Relaxed structures from a DFT study of cyclo[CH(SiI2)CHCHCHCH] adsorbed on Si-terminated hexagonal MoSi2(10-11)

They can include metastable forms and reference structures, such as a clean host or a free molecule. Learned potentials proposed many of the starting structures, and made any amorphous part.

A slab (C5H5I2Mo18Si43), relaxed in rev-vdW-DF2 with the first 27 atoms held:
73
Lattice="10.3614 0 0 -1.1248 10.3002 0 0 0 25" pbc="T T F"
Si 4.466 0.665 6
Si 9.451 2.389 6.018
Si 7.545 4.098 6
Si 2.169 5.822 6.018
Si 0.262 7.532 6
Si 5.248 9.255 6.018
Si 1.502 1.751 6.596
Si 4.58 5.184 6.596
Si 7.659 8.617 6.596
Si 7.383 1.099 7.139
Mo 5.476 2.832 7.148
Si 0.1 4.532 7.139
Mo 8.555 6.265 7.148
Si 3.179 7.965 7.139
Mo 1.273 9.699 7.148
Mo 9.818 0.487 7.717
Mo 2.536 3.92 7.717
Mo 5.614 7.354 7.717
Si 3.408 1.566 8.296
Mo 8.417 3.292 8.287
Si 6.487 4.999 8.296
Mo 1.134 6.726 8.287
Si -0.796 8.433 8.296
Mo 4.213 10.159 8.287
Si 0.491 2.657 8.839
Si 3.57 6.09 8.839
Si 6.649 9.524 8.839
Si 7.536 7.253 9.349
Si 1.389 0.356 9.377
Si 6.369 2.086 9.412
Si 4.471 3.803 9.352
Si 9.451 5.552 9.397
Si 2.161 8.944 9.418
Si 1.509 4.89 10.025
Si 8.761 1.494 10.137
Si 4.589 8.321 10.07
Si 4.295 0.783 10.499
Mo 5.483 5.959 10.484
Mo 8.506 9.452 10.517
Mo 2.274 2.501 10.604
Si 7.331 4.205 10.597
Si 0.075 7.687 10.609
Mo 9.771 3.685 11.02
Mo 2.561 7.038 11.149
Mo 6.719 0.156 11.194
Mo 5.21 3.014 11.557
Mo 8.37 6.441 11.602
Mo 1.083 9.866 11.577
Si 0.305 1.293 11.905
Si 3.31 4.64 11.873
Si 6.472 8.073 11.888
Si 3.499 9.261 12.234
Si 7.544 2.354 12.308
Si 0.429 5.881 12.293
Si 3.523 1.507 12.725
Si 1.242 3.654 12.782
Si 4.582 6.858 12.831
Si 9.297 8.548 12.849
Si 6.065 4.977 12.874
Si 7.412 10.069 12.945
Si 8.425 5.24 13.815
C 0.085 1.481 13.903
C 8.208 2.372 14.125
C 9.02 1.083 14.278
C 0.265 2.96 14.292
H 0.841 0.835 14.366
C 9.158 3.536 14.519
H 7.3 2.365 14.752
I 1.164 6.465 14.775
H 0.834 3.064 15.229
H 8.96 0.65 15.292
H 9.072 3.701 15.607
I 7.7 6.44 15.93

A slab (C5H5I2Mo18Si43), relaxed in rev-vdW-DF2 with the first 27 atoms held:
73
Lattice="10.3614 0 0 -1.1248 10.3002 0 0 0 25" pbc="T T F"
Si 4.466 0.665 6
Si 9.451 2.389 6.018
Si 7.545 4.098 6
Si 2.169 5.822 6.018
Si 0.262 7.532 6
Si 5.248 9.255 6.018
Si 1.502 1.751 6.596
Si 4.58 5.184 6.596
Si 7.659 8.617 6.596
Si 7.383 1.099 7.139
Mo 5.476 2.832 7.148
Si 0.1 4.532 7.139
Mo 8.555 6.265 7.148
Si 3.179 7.965 7.139
Mo 1.273 9.699 7.148
Mo 9.818 0.487 7.717
Mo 2.536 3.92 7.717
Mo 5.614 7.354 7.717
Si 3.408 1.566 8.296
Mo 8.417 3.292 8.287
Si 6.487 4.999 8.296
Mo 1.134 6.726 8.287
Si -0.796 8.433 8.296
Mo 4.213 10.159 8.287
Si 0.491 2.657 8.839
Si 3.57 6.09 8.839
Si 6.649 9.524 8.839
Si 4.455 3.797 9.349
Si 1.401 0.365 9.358
Si 6.362 2.092 9.429
Si 9.432 5.545 9.415
Si 7.546 7.237 9.374
Si 2.175 8.972 9.432
Si 8.755 1.48 10.074
Si 1.475 4.912 10.061
Si 4.585 8.324 10.077
Mo 2.36 2.555 10.462
Mo 5.435 5.94 10.495
Mo 8.502 9.435 10.486
Si 4.293 0.809 10.631
Si 0.069 7.714 10.589
Si 7.35 4.225 10.654
Mo 9.814 3.634 11.116
Mo 6.748 0.167 11.17
Mo 2.506 7.067 11.179
Mo 8.353 6.477 11.602
Mo 1.044 9.927 11.599
Si 0.32 1.298 11.717
Mo 5.212 3.063 11.653
Si 3.346 4.724 11.795
Si 6.477 8.135 11.881
Si 0.388 5.861 12.226
Si 7.585 2.345 12.296
Si 3.447 9.278 12.414
Si 3.09 1.705 12.82
Si 1.463 3.473 12.789
Si 4.503 6.915 12.784
Si 9.388 8.553 12.849
Si 6.325 5.376 12.896
Si 7.608 10.258 12.867
C 8.203 2.51 14.133
Si 5.452 3.285 14.079
H 8.935 3.326 14.188
C 8.819 1.13 14.48
H 9.877 1.157 14.79
I 3.277 9.291 15.005
C 7.013 2.728 15.095
C 7.897 0.578 15.513
C 6.915 1.436 15.84
H 7.18 3.574 15.789
I 3.888 4.083 15.871
H 6.898 9.881 15.939
H 6.145 1.248 16.589

A slab (C5H5I2Mo18Si43), relaxed in rev-vdW-DF2 with the first 27 atoms held:
73
Lattice="10.3614 0 0 -1.1248 10.3002 0 0 0 25" pbc="T T F"
Si 4.466 0.665 6
Si 9.451 2.389 6.018
Si 7.545 4.098 6
Si 2.169 5.822 6.018
Si 0.262 7.532 6
Si 5.248 9.255 6.018
Si 1.502 1.751 6.596
Si 4.58 5.184 6.596
Si 7.659 8.617 6.596
Si 7.383 1.099 7.139
Mo 5.476 2.832 7.148
Si 0.1 4.532 7.139
Mo 8.555 6.265 7.148
Si 3.179 7.965 7.139
Mo 1.273 9.699 7.148
Mo 9.818 0.487 7.717
Mo 2.536 3.92 7.717
Mo 5.614 7.354 7.717
Si 3.408 1.566 8.296
Mo 8.417 3.292 8.287
Si 6.487 4.999 8.296
Mo 1.134 6.726 8.287
Si -0.796 8.433 8.296
Mo 4.213 10.159 8.287
Si 0.491 2.657 8.839
Si 3.57 6.09 8.839
Si 6.649 9.524 8.839
Si 1.388 0.368 9.368
Si 6.344 2.097 9.416
Si 4.468 3.795 9.388
Si 9.447 5.539 9.405
Si 7.545 7.235 9.359
Si 2.171 8.962 9.427
Si 8.753 1.474 10.021
Si 1.499 4.891 10.067
Si 4.564 8.346 10.085
Mo 5.424 5.983 10.471
Mo 8.522 9.418 10.467
Mo 2.383 2.513 10.557
Si 7.33 4.26 10.559
Si 0.061 7.673 10.565
Si 4.267 0.789 10.714
Mo 6.758 0.192 11.098
Mo 9.767 3.651 11.112
Mo 2.509 7.043 11.166
Mo 5.329 3.05 11.626
Mo 8.326 6.473 11.587
Mo 0.991 9.847 11.655
Si 0.216 1.315 11.82
Si 3.392 4.677 11.838
Si 6.422 8.126 11.82
Si 7.732 2.426 12.182
Si 0.374 5.863 12.236
Si 3.434 9.246 12.402
Si 8.757 0.056 12.774
Si 1.287 3.559 12.833
Si 6.337 5.183 12.807
Si 4.55 6.82 12.81
Si 9.108 8.497 12.814
Si 2.424 1.555 13.04
Si 0.888 9.31 14.2
C 5.637 0.826 14.317
H 6.721 0.874 14.254
C 3.761 9.837 14.287
C 4.817 1.891 14.499
H 5.129 2.932 14.613
C 3.41 1.422 14.694
H 4.292 9.006 14.775
C 2.425 10.201 14.965
I 1.136 6.913 15.165
H 2.845 1.961 15.467
I 0.361 0.021 15.917
H 2.465 10.005 16.05

A slab (C5H5I2Mo18Si43), relaxed in rev-vdW-DF2 with the first 27 atoms held:
73
Lattice="10.3614 0 0 -1.1248 10.3002 0 0 0 25" pbc="T T F"
Si 4.466 0.665 6
Si 9.451 2.389 6.018
Si 7.545 4.098 6
Si 2.169 5.822 6.018
Si 0.262 7.532 6
Si 5.248 9.255 6.018
Si 1.502 1.751 6.596
Si 4.58 5.184 6.596
Si 7.659 8.617 6.596
Si 7.383 1.099 7.139
Mo 5.476 2.832 7.148
Si 0.1 4.532 7.139
Mo 8.555 6.265 7.148
Si 3.179 7.965 7.139
Mo 1.273 9.699 7.148
Mo 9.818 0.487 7.717
Mo 2.536 3.92 7.717
Mo 5.614 7.354 7.717
Si 3.408 1.566 8.296
Mo 8.417 3.292 8.287
Si 6.487 4.999 8.296
Mo 1.134 6.726 8.287
Si -0.796 8.433 8.296
Mo 4.213 10.159 8.287
Si 0.491 2.657 8.839
Si 3.57 6.09 8.839
Si 6.649 9.524 8.839
Si 1.386 0.369 9.382
Si 6.364 2.11 9.421
Si 4.461 3.804 9.373
Si 9.446 5.559 9.428
Si 7.541 7.24 9.371
Si 2.142 8.955 9.421
Si 8.759 1.476 10.072
Si 1.485 4.909 10.075
Si 4.558 8.346 10.084
Si 4.29 0.815 10.521
Mo 5.412 5.994 10.471
Mo 8.492 9.424 10.475
Mo 2.337 2.531 10.572
Si 7.338 4.288 10.569
Si 0.071 7.674 10.636
Mo 9.735 3.647 11.139
Mo 6.708 0.196 11.187
Mo 2.522 7.051 11.178
Mo 5.269 3.036 11.596
Mo 8.327 6.497 11.591
Mo 1.053 9.894 11.613
Si 0.267 1.233 11.815
Si 3.394 4.707 11.819
Si 6.466 8.142 11.819
Si 7.677 2.45 12.222
Si 3.442 9.322 12.238
Si 0.346 5.816 12.428
Si 1.292 3.466 12.713
Si 8.756 0.006 12.842
Si 3.441 1.586 12.798
Si 6.32 5.149 12.81
Si 4.572 6.862 12.827
Si 9.343 8.594 12.823
C 1.553 2.944 14.544
C 2.916 2.204 14.596
H 0.703 2.31 14.838
Si 0.695 5.715 14.801
H 2.88 1.278 15.203
H 4.921 3.08 15.217
C 3.842 3.233 15.159
C 1.709 4.206 15.448
C 3.201 4.336 15.579
I 8.812 5.383 15.85
I 1.688 7.786 15.766
H 3.679 5.206 16.031
H 1.267 4.019 16.448

A slab (C5H5I2Mo18Si43), relaxed in rev-vdW-DF2 with the first 27 atoms held:
73
Lattice="10.3614 0 0 -1.1248 10.3002 0 0 0 25" pbc="T T F"
Si 4.466 0.665 6
Si 9.451 2.389 6.018
Si 7.545 4.098 6
Si 2.169 5.822 6.018
Si 0.262 7.532 6
Si 5.248 9.255 6.018
Si 1.502 1.751 6.596
Si 4.58 5.184 6.596
Si 7.659 8.617 6.596
Si 7.383 1.099 7.139
Mo 5.476 2.832 7.148
Si 0.1 4.532 7.139
Mo 8.555 6.265 7.148
Si 3.179 7.965 7.139
Mo 1.273 9.699 7.148
Mo 9.818 0.487 7.717
Mo 2.536 3.92 7.717
Mo 5.614 7.354 7.717
Si 3.408 1.566 8.296
Mo 8.417 3.292 8.287
Si 6.487 4.999 8.296
Mo 1.134 6.726 8.287
Si -0.796 8.433 8.296
Mo 4.213 10.159 8.287
Si 0.491 2.657 8.839
Si 3.57 6.09 8.839
Si 6.649 9.524 8.839
Si 1.389 0.372 9.366
Si 6.366 2.103 9.45
Si 4.468 3.79 9.404
Si 9.447 5.529 9.428
Si 7.538 7.223 9.366
Si 2.166 8.998 9.403
Si 1.513 4.887 10.034
Si 8.791 1.462 10.054
Si 4.559 8.335 10.081
Mo 2.359 2.541 10.455
Mo 5.434 5.967 10.523
Mo 8.505 9.4 10.467
Si 4.309 0.832 10.611
Si 0.066 7.702 10.584
Si 7.344 4.244 10.744
Mo 9.843 3.628 11.103
Mo 2.474 7.085 11.07
Mo 6.744 0.165 11.211
Mo 1.067 9.904 11.589
Mo 5.232 2.979 11.713
Mo 8.398 6.499 11.723
Si 6.521 8.174 11.723
Si 0.316 1.277 11.851
Si 3.35 4.705 11.888
Si 0.501 5.807 12.196
Si 3.467 9.239 12.244
Si 7.812 2.401 12.318
Si 3.081 1.671 12.78
Si 1.493 3.47 12.803
Si -0.914 8.659 12.832
Si 7.707 10.299 12.813
Si 6.222 5.789 12.86
Si 4.113 6.9 12.945
C 6.124 2.428 14.111
Si 8.622 5.772 14.146
H 5.774 1.401 14.21
C 7.593 2.803 14.19
C 5.32 3.554 14.222
H 4.262 3.53 14.475
C 6.161 4.755 14.498
H 8.201 2.115 14.793
C 7.588 4.242 14.773
I 0.646 5.645 15.234
H 5.764 5.412 15.281
H 7.762 4.173 15.862
I 7.75 7.471 15.888
